Relaxed crystal structures

K3BiCl6 (P21/c), relaxed in HSEsol:
{"group": "P2_1/c", "cell": {"a": 7.406, "b": 7.93, "c": 12.788, "beta": 123.72}, "sites": [["K", "2a", 0, 0, 0], ["K", "4e", 0.2114, 0.0756, 0.7408], ["Bi", "2d", 0.5, 0, 0.5], ["Cl", "4e", 0.1489, 0.1801, 0.4424], ["Cl", "4e", 0.2479, 0.7204, 0.4186], ["Cl", "4e", 0.4035, 0.0644, 0.2671]]}

K24Bi7AuCl48 (P-1), relaxed in HSEsol:
{"group": "P-1", "cell": {"a": 14.815, "b": 15.553, "c": 12.601, "alpha": 88.8, "beta": 123.77, "gamma": 92.5}, "sites": [["Au", "1a", 0, 0, 0], ["Bi", "1d", 0.5, 0, 0], ["Bi", "1c", 0, 0.5, 0], ["Bi", "1e", 0.5, 0.5, 0], ["Bi", "2i", -0.0103, 0.2512, 0.5017], ["Bi", "2i", 0.4824, 0.2517, 0.4941], ["K", "2i", 0.1655, 0.032, 0.4681], ["K", "2i", 0.1998, 0.5203, 0.4635], ["K", "2i", 0.1845, 0.2204, -0.0579], ["K", "2i", 0.1976, 0.7226, -0.0433], ["K", "2i", 0.3897, 0.0138, 0.2544], ["K", "2i", 0.8192, 0.0473, 0.1811], ["K", "2i", 0.3929, 0.5235, 0.2614], ["K", "2i", 0.833, 0.5412, 0.2089], ["K", "2i", 0.3817, 0.2258, 0.7644], ["K", "2i", 0.805, 0.2071, 0.7217], ["K", "2i", 0.4037, 0.7302, 0.765], ["K", "2i", 0.8327, 0.7132, 0.736], ["Cl", "2i", 0.1942, 0.8898, 0.0644], ["Cl", "2i", 0.6518, 0.9117, 0.0019], ["Cl", "2i", 0.1576, 0.3944, 0.0431], ["Cl", "2i", 0.658, 0.4185, 0.007], ["Cl", "2i", 0.1695, 0.3527, 0.5826], ["Cl", "2i", 0.6507, 0.3291, 0.5022], ["Cl", "2i", 0.1852, 0.8523, 0.5753], ["Cl", "2i", 0.6848, 0.8273, 0.5122], ["Cl", "2i", 0.1342, 0.1003, 0.1264], ["Cl", "2i", 0.6088, 0.1538, 0.041], ["Cl", "2i", 0.1612, 0.6145, 0.149], ["Cl", "2i", 0.6166, 0.6506, 0.0405], ["Cl", "2i", 0.1229, 0.1234, 0.6558], ["Cl", "2i", 0.5831, 0.1052, 0.5271], ["Cl", "2i", 0.1494, 0.6284, 0.6405], ["Cl", "2i", 0.622, 0.5961, 0.5478], ["Cl", "2i", 0.0088, 0.9425, 0.1749], ["Cl", "2i", 0.6007, 0.9758, 0.2518], ["Cl", "2i", 0.0069, 0.4308, 0.2038], ["Cl", "2i", 0.5932, 0.4762, 0.2501], ["Cl", "2i", -0.0123, 0.3094, 0.6999], ["Cl", "2i", 0.581, 0.2732, 0.7434], ["Cl", "2i", 0.0018, 0.812, 0.6941], ["Cl", "2i", 0.626, 0.7727, 0.7612]]}

K3BiCl6 (P21/c), no spin, relaxed in HSEsol:
{"group": "P2_1/c", "cell": {"a": 13.071, "b": 7.795, "c": 12.649, "beta": 110.35}, "sites": [["K", "4e", 0.1113, 0.0498, 0.3717], ["K", "4e", 0.3099, 0.0493, 0.7677], ["K", "4e", 0.3246, 0.5828, 0.6087], ["Bi", "2a", 0, 0, 0], ["Bi", "2d", 0.5, 0, 0.5], ["Cl", "4e", 0.096, 0.0398, 0.846], ["Cl", "4e", 0.109, 0.6989, 0.069], ["Cl", "4e", 0.1639, 0.1612, 0.156], ["Cl", "4e", 0.3282, 0.7037, 0.8921], ["Cl", "4e", 0.3516, 0.2416, 0.4936], ["Cl", "4e", 0.4963, 0.6275, 0.1984]]}

K24AgBi7Cl48 (P-1), relaxed in HSEsol:
{"group": "P-1", "cell": {"a": 10.749, "b": 10.971, "c": 21.157, "alpha": 91.02, "beta": 88.11, "gamma": 86.56}, "sites": [["Ag", "1a", 0, 0, 0], ["Bi", "1e", 0.5, 0.5, 0], ["Bi", "1b", 0, 0, 0.5], ["Bi", "1h", 0.5, 0.5, 0.5], ["Bi", "2i", 0.0033, 0.5005, 0.2511], ["Bi", "2i", 0.5075, -0.0014, 0.2448], ["K", "1d", 0.5, 0, 0], ["K", "1c", 0, 0.5, 0], ["K", "1f", 0.5, 0, 0.5], ["K", "1g", 0, 0.5, 0.5], ["K", "2i", 0.0117, 0.0004, 0.2509], ["K", "2i", 0.5106, 0.4965, 0.2472], ["K", "2i", 0.277, 0.7956, 0.1184], ["K", "2i", 0.7825, 0.2854, 0.1019], ["K", "2i", 0.2741, 0.7997, 0.6198], ["K", "2i", 0.767, 0.2988, 0.623], ["K", "2i", 0.1985, 0.2325, 0.3737], ["K", "2i", 0.7048, 0.7286, 0.364], ["K", "2i", 0.1718, 0.2338, 0.8798], ["K", "2i", 0.7022, 0.7188, 0.8672], ["Cl", "2i", 0.0714, 0.7497, 0.0291], ["Cl", "2i", 0.5411, 0.2619, 0.0267], ["Cl", "2i", 0.0533, 0.765, 0.5282], ["Cl", "2i", 0.5526, 0.2639, 0.5272], ["Cl", "2i", 0.2437, 0.4338, 0.2745], ["Cl", "2i", 0.7443, 0.9517, 0.2751], ["Cl", "2i", 0.2299, 0.4208, 0.7728], ["Cl", "2i", 0.7285, 0.9556, 0.7937], ["Cl", "2i", 0.1965, 0.0562, 0.0259], ["Cl", "2i", 0.7243, 0.5478, 0.0443], ["Cl", "2i", 0.224, 0.0536, 0.5443], ["Cl", "2i", 0.7253, 0.548, 0.5439], ["Cl", "2i", 0.9487, 0.2746, 0.2912], ["Cl", "2i", 0.4533, 0.7747, 0.2863], ["Cl", "2i", 0.9311, 0.2757, 0.7843], ["Cl", "2i", 0.4375, 0.7781, 0.7967], ["Cl", "2i", 0.9315, 0.0295, 0.1041], ["Cl", "2i", 0.3972, 0.5349, 0.117], ["Cl", "2i", 0.8896, 0.0332, 0.6161], ["Cl", "2i", 0.3941, 0.5331, 0.6169], ["Cl", "2i", 0.9706, 0.5987, 0.3685], ["Cl", "2i", 0.463, 0.0973, 0.3625], ["Cl", "2i", 0.9691, 0.5983, 0.866], ["Cl", "2i", 0.446, 0.1043, 0.8705]]}

K24Bi7BrCl48 (P-1), relaxed in HSEsol:
{"group": "P-1", "cell": {"a": 10.701, "b": 11.07, "c": 21.204, "alpha": 91.26, "beta": 88.03, "gamma": 87.21}, "sites": [["Br", "1a", 0, 0, 0], ["Bi", "1e", 0.5, 0.5, 0], ["Bi", "1b", 0, 0, 0.5], ["Bi", "1h", 0.5, 0.5, 0.5], ["Bi", "2i", 0.0048, 0.4963, 0.2521], ["Bi", "2i", 0.5125, -0.0018, 0.2434], ["K", "1d", 0.5, 0, 0], ["K", "1c", 0, 0.5, 0], ["K", "1f", 0.5, 0, 0.5], ["K", "1g", 0, 0.5, 0.5], ["K", "2i", 0.0178, -0.0011, 0.2527], ["K", "2i", 0.5165, 0.4879, 0.2499], ["K", "2i", 0.2968, 0.7783, 0.1315], ["K", "2i", 0.7809, 0.2861, 0.0943], ["K", "2i", 0.271, 0.802, 0.6196], ["K", "2i", 0.767, 0.2978, 0.6262], ["K", "2i", 0.201, 0.2331, 0.3753], ["K", "2i", 0.7055, 0.7275, 0.3629], ["K", "2i", 0.1584, 0.2399, 0.879], ["K", "2i", 0.7035, 0.7201, 0.8666], ["Cl", "2i", 0.0963, 0.7296, 0.0417], ["Cl", "2i", 0.5366, 0.2623, 0.0231], ["Cl", "2i", 0.0497, 0.7668, 0.5275], ["Cl", "2i", 0.5442, 0.2664, 0.5306], ["Cl", "2i", 0.2459, 0.4288, 0.2737], ["Cl", "2i", 0.7476, 0.9525, 0.2764], ["Cl", "2i", 0.2267, 0.4203, 0.7718], ["Cl", "2i", 0.7232, 0.9609, 0.7984], ["Cl", "2i", 0.1925, 0.0867, 0.0181], ["Cl", "2i", 0.725, 0.5497, 0.0441], ["Cl", "2i", 0.2242, 0.0531, 0.5457], ["Cl", "2i", 0.7252, 0.5436, 0.5466], ["Cl", "2i", 0.952, 0.2714, 0.2921], ["Cl", "2i", 0.4536, 0.7717, 0.2801], ["Cl", "2i", 0.9237, 0.2788, 0.7756], ["Cl", "2i", 0.4325, 0.7818, 0.798], ["Cl", "2i", 0.9356, 0.0338, 0.1063], ["Cl", "2i", 0.4083, 0.5239, 0.1194], ["Cl", "2i", 0.8849, 0.0328, 0.615], ["Cl", "2i", 0.3878, 0.5373, 0.6152], ["Cl", "2i", 0.9697, 0.5917, 0.3693], ["Cl", "2i", 0.4642, 0.0958, 0.3618], ["Cl", "2i", 0.9713, 0.601, 0.8656], ["Cl", "2i", 0.4324, 0.1006, 0.8709]]}

K24Bi7AuCl48 (P-1), relaxed in HSEsol:
{"group": "P-1", "cell": {"a": 10.73, "b": 11.008, "c": 21.166, "alpha": 91.03, "beta": 88.12, "gamma": 86.86}, "sites": [["Au", "1a", 0, 0, 0], ["Bi", "1e", 0.5, 0.5, 0], ["Bi", "1b", 0, 0, 0.5], ["Bi", "1h", 0.5, 0.5, 0.5], ["Bi", "2i", 0.0035, 0.4998, 0.2515], ["Bi", "2i", 0.509, -0.0012, 0.2444], ["K", "1d", 0.5, 0, 0], ["K", "1c", 0, 0.5, 0], ["K", "1f", 0.5, 0, 0.5], ["K", "1g", 0, 0.5, 0.5], ["K", "2i", 0.0135, 0.0007, 0.2513], ["K", "2i", 0.5128, 0.4936, 0.2483], ["K", "2i", 0.2849, 0.789, 0.1232], ["K", "2i", 0.7816, 0.2849, 0.0993], ["K", "2i", 0.2733, 0.8005, 0.6197], ["K", "2i", 0.7671, 0.2974, 0.624], ["K", "2i", 0.1988, 0.2333, 0.3743], ["K", "2i", 0.705, 0.7286, 0.3635], ["K", "2i", 0.1667, 0.2349, 0.8807], ["K", "2i", 0.7035, 0.7191, 0.8669], ["Cl", "2i", 0.0819, 0.7426, 0.0334], ["Cl", "2i", 0.5391, 0.262, 0.0253], ["Cl", "2i", 0.0524, 0.7656, 0.5278], ["Cl", "2i", 0.5491, 0.2647, 0.5285], ["Cl", "2i", 0.2441, 0.4323, 0.274], ["Cl", "2i", 0.7451, 0.9538, 0.2761], ["Cl", "2i", 0.2289, 0.419, 0.7726], ["Cl", "2i", 0.7267, 0.9578, 0.7958], ["Cl", "2i", 0.1936, 0.0659, 0.0224], ["Cl", "2i", 0.7246, 0.5482, 0.0443], ["Cl", "2i", 0.2243, 0.0535, 0.5446], ["Cl", "2i", 0.7254, 0.546, 0.5451], ["Cl", "2i", 0.9492, 0.274, 0.2915], ["Cl", "2i", 0.4533, 0.7738, 0.284], ["Cl", "2i", 0.9284, 0.2761, 0.7813], ["Cl", "2i", 0.4363, 0.7789, 0.7972], ["Cl", "2i", 0.9347, 0.0315, 0.1036], ["Cl", "2i", 0.4011, 0.5308, 0.1179], ["Cl", "2i", 0.8885, 0.0324, 0.6158], ["Cl", "2i", 0.3915, 0.5345, 0.6162], ["Cl", "2i", 0.9703, 0.5968, 0.3688], ["Cl", "2i", 0.4625, 0.097, 0.3623], ["Cl", "2i", 0.9703, 0.5987, 0.8658], ["Cl", "2i", 0.4406, 0.1022, 0.8705]]}

K23Bi8CuCl48 (P1), relaxed in HSEsol:
{"group": "P1", "cell": {"a": 10.865, "b": 10.794, "c": 21.285, "alpha": 91.16, "beta": 88.11, "gamma": 86.37}, "sites": [["Cu", "1a", 0.4113, 0.1294, 0.978], ["Bi", "1a", 0.01, -0.0021, -0.0027], ["Bi", "1a", 0.4995, 0.4966, -0.0006], ["Bi", "1a", -0.0008, 0.0004, 0.5005], ["Bi", "1a", 0.4993, 0.4996, 0.5011], ["Bi", "1a", 0.0064, 0.4985, 0.2473], ["Bi", "1a", 0.5073, -0.0015, 0.251], ["Bi", "1a", -0.0089, 0.5059, 0.7499], ["Bi", "1a", 0.4919, 0.0019, 0.7533], ["K", "1a", 0.0018, 0.4991, 0], ["K", "1a", 0.4979, 0.0024, 0.5], ["K", "1a", -0.0006, 0.4991, 0.4987], ["K", "1a", 0.0093, -0.0097, 0.253], ["K", "1a", 0.5069, 0.5023, 0.2472], ["K", "1a", -0.011, 0.0045, 0.7475], ["K", "1a", 0.4967, 0.5, 0.7541], ["K", "1a", 0.2947, 0.8105, 0.1122], ["K", "1a", 0.7773, 0.2811, 0.1159], ["K", "1a", 0.2709, 0.7985, 0.6187], ["K", "1a", 0.7669, 0.3086, 0.6234], ["K", "1a", 0.7192, 0.1899, 0.8878], ["K", "1a", 0.2256, 0.7003, 0.8844], ["K", "1a", 0.7276, 0.1994, 0.3782], ["K", "1a", 0.2363, 0.6931, 0.38], ["K", "1a", 0.1991, 0.2274, 0.3699], ["K", "1a", 0.7093, 0.7243, 0.368], ["K", "1a", 0.1811, 0.2328, 0.8638], ["K", "1a", 0.691, 0.7352, 0.8778], ["K", "1a", 0.8009, 0.773, 0.6249], ["K", "1a", 0.2964, 0.2765, 0.6314], ["K", "1a", 0.8097, 0.7724, 0.1249], ["K", "1a", 0.3054, 0.2686, 0.135], ["Cl", "1a", 0.079, 0.7612, 0.0217], ["Cl", "1a", 0.5524, 0.2411, 0.0236], ["Cl", "1a", 0.0514, 0.7627, 0.5308], ["Cl", "1a", 0.5577, 0.2635, 0.531], ["Cl", "1a", 0.941, 0.235, 0.9717], ["Cl", "1a", 0.4517, 0.7296, 0.9759], ["Cl", "1a", 0.9457, 0.2359, 0.4682], ["Cl", "1a", 0.435, 0.7386, 0.4786], ["Cl", "1a", 0.2434, 0.4378, 0.2749], ["Cl", "1a", 0.7428, 0.9511, 0.2821], ["Cl", "1a", 0.2287, 0.4484, 0.7755], ["Cl", "1a", 0.7263, 0.9547, 0.787], ["Cl", "1a", 0.7568, 0.5619, 0.7194], ["Cl", "1a", 0.2572, 0.0583, 0.7237], ["Cl", "1a", 0.7709, 0.5664, 0.2246], ["Cl", "1a", 0.2705, 0.0446, 0.2193], ["Cl", "1a", 0.2524, 0.0656, 0.0318], ["Cl", "1a", 0.7242, 0.5397, 0.0434], ["Cl", "1a", 0.2221, 0.0541, 0.5441], ["Cl", "1a", 0.7253, 0.5559, 0.5382], ["Cl", "1a", 0.7922, 0.9375, 0.9697], ["Cl", "1a", 0.2768, 0.4405, 0.9558], ["Cl", "1a", 0.7754, 0.9427, 0.4609], ["Cl", "1a", 0.2748, 0.4427, 0.462], ["Cl", "1a", 0.9505, 0.272, 0.2893], ["Cl", "1a", 0.4574, 0.7731, 0.2951], ["Cl", "1a", 0.9318, 0.2793, 0.7904], ["Cl", "1a", 0.4424, 0.775, 0.7947], ["Cl", "1a", 0.0459, 0.7301, 0.7075], ["Cl", "1a", 0.5458, 0.2259, 0.711], ["Cl", "1a", 0.0654, 0.7197, 0.2024], ["Cl", "1a", 0.5595, 0.2263, 0.209], ["Cl", "1a", 0.9281, 0.0286, 0.1177], ["Cl", "1a", 0.3971, 0.5321, 0.1154], ["Cl", "1a", 0.8902, 0.0406, 0.616], ["Cl", "1a", 0.4041, 0.5352, 0.6193], ["Cl", "1a", 0.0958, 0.9653, 0.8783], ["Cl", "1a", 0.6072, 0.464, 0.884], ["Cl", "1a", 0.1073, 0.9596, 0.3858], ["Cl", "1a", 0.5968, 0.4673, 0.3834], ["Cl", "1a", 0.975, 0.6002, 0.3645], ["Cl", "1a", 0.4641, 0.1058, 0.3687], ["Cl", "1a", 0.9593, 0.6055, 0.8672], ["Cl", "1a", 0.4478, 0.1129, 0.8737], ["Cl", "1a", 0.0305, 0.4036, 0.6337], ["Cl", "1a", 0.5329, 0.9044, 0.6398], ["Cl", "1a", 0.0355, 0.3925, 0.1316], ["Cl", "1a", 0.5517, 0.9016, 0.1378]]}

K24Bi7AuCl48 (P-1), relaxed in HSEsol:
{"group": "P-1", "cell": {"a": 10.8, "b": 10.803, "c": 21.503, "alpha": 90.03, "beta": 90.96, "gamma": 86.44}, "sites": [["Au", "1a", 0, 0, 0], ["Bi", "1e", 0.5, 0.5, 0], ["Bi", "1b", 0, 0, 0.5], ["Bi", "1h", 0.5, 0.5, 0.5], ["Bi", "2i", -0.0113, 0.5065, 0.2515], ["Bi", "2i", 0.4873, 0.0076, 0.2521], ["K", "1d", 0.5, 0, 0], ["K", "1c", 0, 0.5, 0], ["K", "1f", 0.5, 0, 0.5], ["K", "1g", 0, 0.5, 0.5], ["K", "2i", -0.0173, 0.0081, 0.2504], ["K", "2i", 0.4885, 0.5115, 0.2493], ["K", "2i", 0.2549, 0.814, 0.133], ["K", "2i", 0.763, 0.299, 0.1321], ["K", "2i", 0.2823, 0.8014, 0.6218], ["K", "2i", 0.7802, 0.2995, 0.6206], ["K", "2i", 0.187, 0.2302, 0.3728], ["K", "2i", 0.6894, 0.7278, 0.3745], ["K", "2i", 0.2126, 0.2142, 0.8706], ["K", "2i", 0.7078, 0.7121, 0.8669], ["Cl", "2i", 0.0396, 0.7969, 0.0291], ["Cl", "2i", 0.5302, 0.2647, 0.041], ["Cl", "2i", 0.0598, 0.7622, 0.5304], ["Cl", "2i", 0.5569, 0.2621, 0.5308], ["Cl", "2i", 0.2286, 0.4499, 0.2816], ["Cl", "2i", 0.7219, 0.9504, 0.2875], ["Cl", "2i", 0.249, 0.4348, 0.7788], ["Cl", "2i", 0.7517, 0.9348, 0.7804], ["Cl", "2i", 0.1909, 0.0474, 0.039], ["Cl", "2i", 0.7293, 0.547, 0.0429], ["Cl", "2i", 0.2295, 0.0568, 0.5376], ["Cl", "2i", 0.7296, 0.5553, 0.5385], ["Cl", "2i", 0.9314, 0.2801, 0.2906], ["Cl", "2i", 0.4274, 0.7796, 0.2888], ["Cl", "2i", 0.9584, 0.2662, 0.7872], ["Cl", "2i", 0.459, 0.7624, 0.7825], ["Cl", "2i", 0.8718, 0.0422, 0.1256], ["Cl", "2i", 0.3943, 0.5534, 0.1113], ["Cl", "2i", 0.9108, 0.0346, 0.6156], ["Cl", "2i", 0.4113, 0.5351, 0.6157], ["Cl", "2i", 0.9567, 0.6002, 0.3664], ["Cl", "2i", 0.4509, 0.0986, 0.3668], ["Cl", "2i", 0.9734, 0.5856, 0.8647], ["Cl", "2i", 0.483, 0.0872, 0.8648]]}
